Relaxed surfaces of TcOsSb4 (P2/m)

Miller indices refer to the conventional cell with roughly a = 6.8 Å, b = 3.2 Å, c = 6.0 Å, beta = 90.2°. A slab's termination, or an adsorbate's site, needn't be the most stable one. Unless it was free, the lattice is the bulk crystal's, which may come from another functional.

A (101) slab (3 Os, 12 Sb and 3 Tc atoms, net moment 0.6 μB), relaxed in r2SCAN:
18
Lattice="3.234 0 0 0 9.0602 0 0 0 27.5725" pbc="T T F"
Sb 0 6.832 7.789
Sb 1.617 1.93 8.593
Tc 0 3.975 9.254
Os 1.617 8.418 9.267
Sb 1.617 5.854 10.277
Sb 0 8.977 11.324
Sb 0 2.868 11.707
Sb 1.617 5.994 13.135
Os 1.617 3.445 13.786
Tc 0 7.975 13.786
Sb 1.617 0.897 14.438
Sb 0 4.022 15.866
Sb 0 6.974 16.249
Sb 1.617 1.037 17.296
Tc 0 2.915 18.319
Os 1.617 7.533 18.305
Sb 1.617 4.96 18.98
Sb 0 0.058 19.783

A (10-1) slab (3 Os, 12 Sb and 3 Tc atoms), relaxed in r2SCAN:
18
Lattice="3.234 0 0 0 9.1018 0 0 0 27.5675" pbc="T T F"
Sb 1.617 6.889 7.836
Sb 0 2.558 8.609
Tc 0 5.195 9.208
Os 1.617 0.521 9.321
Sb 0 7.728 10.313
Sb 1.617 4.606 11.27
Sb 1.617 1.668 11.725
Sb 0 7.635 13.171
Tc 0 1.08 13.784
Os 1.617 5.631 13.784
Sb 0 3.626 14.397
Sb 1.617 0.492 15.843
Sb 1.617 6.655 16.297
Sb 0 3.534 17.254
Os 1.617 1.639 18.246
Tc 0 6.066 18.359
Sb 0 8.704 18.958
Sb 1.617 4.373 19.732

A (010) slab (8 Os, 32 Sb and 8 Tc atoms, net moment 4.3 μB), relaxed in r2SCAN:
48
Lattice="6.7932 0 0 -0.0556 12.0528 0 0 0 27.3759" pbc="T T F"
Sb 4.471 1.115 7.293
Sb 2.267 10.938 7.293
Tc 0 0 8.095
Sb 1.174 2.266 8.455
Sb 5.564 9.786 8.455
Os 3.582 2.923 8.988
Sb 5.835 4.165 9.006
Sb 0.902 7.888 9.006
Os 3.155 9.13 8.988
Tc 0 0 10.34
Sb 2.465 4.904 10.337
Sb 4.272 7.148 10.337
Sb 4.357 1.064 10.536
Sb 2.38 10.988 10.536
Tc -0.028 6.026 10.56
Sb 0.94 1.892 12.007
Sb 5.797 10.16 12.007
Os 3.361 3 12.07
Sb 5.768 4.083 12.125
Sb 0.969 7.97 12.125
Os 3.376 9.053 12.07
Sb 2.437 4.912 13.628
Tc -0.028 6.026 13.622
Sb 4.301 7.141 13.628
Sb 4.329 1.114 13.747
Sb 2.409 10.938 13.747
Tc 0 0 13.754
Sb 0.997 1.944 15.251
Os 3.404 3.027 15.306
Os 3.334 9.026 15.306
Sb 5.741 10.109 15.251
Sb 5.825 4.134 15.369
Sb 0.912 7.919 15.369
Tc 0 0 16.816
Sb 2.408 4.962 16.84
Sb 4.329 7.091 16.84
Sb 4.3 1.122 17.039
Tc -0.028 6.026 17.036
Sb 2.438 10.931 17.039
Sb 0.93 1.861 18.37
Os 3.183 3.103 18.388
Os 3.554 8.949 18.388
Sb 5.808 10.191 18.37
Sb 5.591 3.76 18.92
Sb 1.146 8.293 18.92
Tc -0.028 6.026 19.28
Sb 2.295 4.911 20.083
Sb 4.443 7.141 20.083
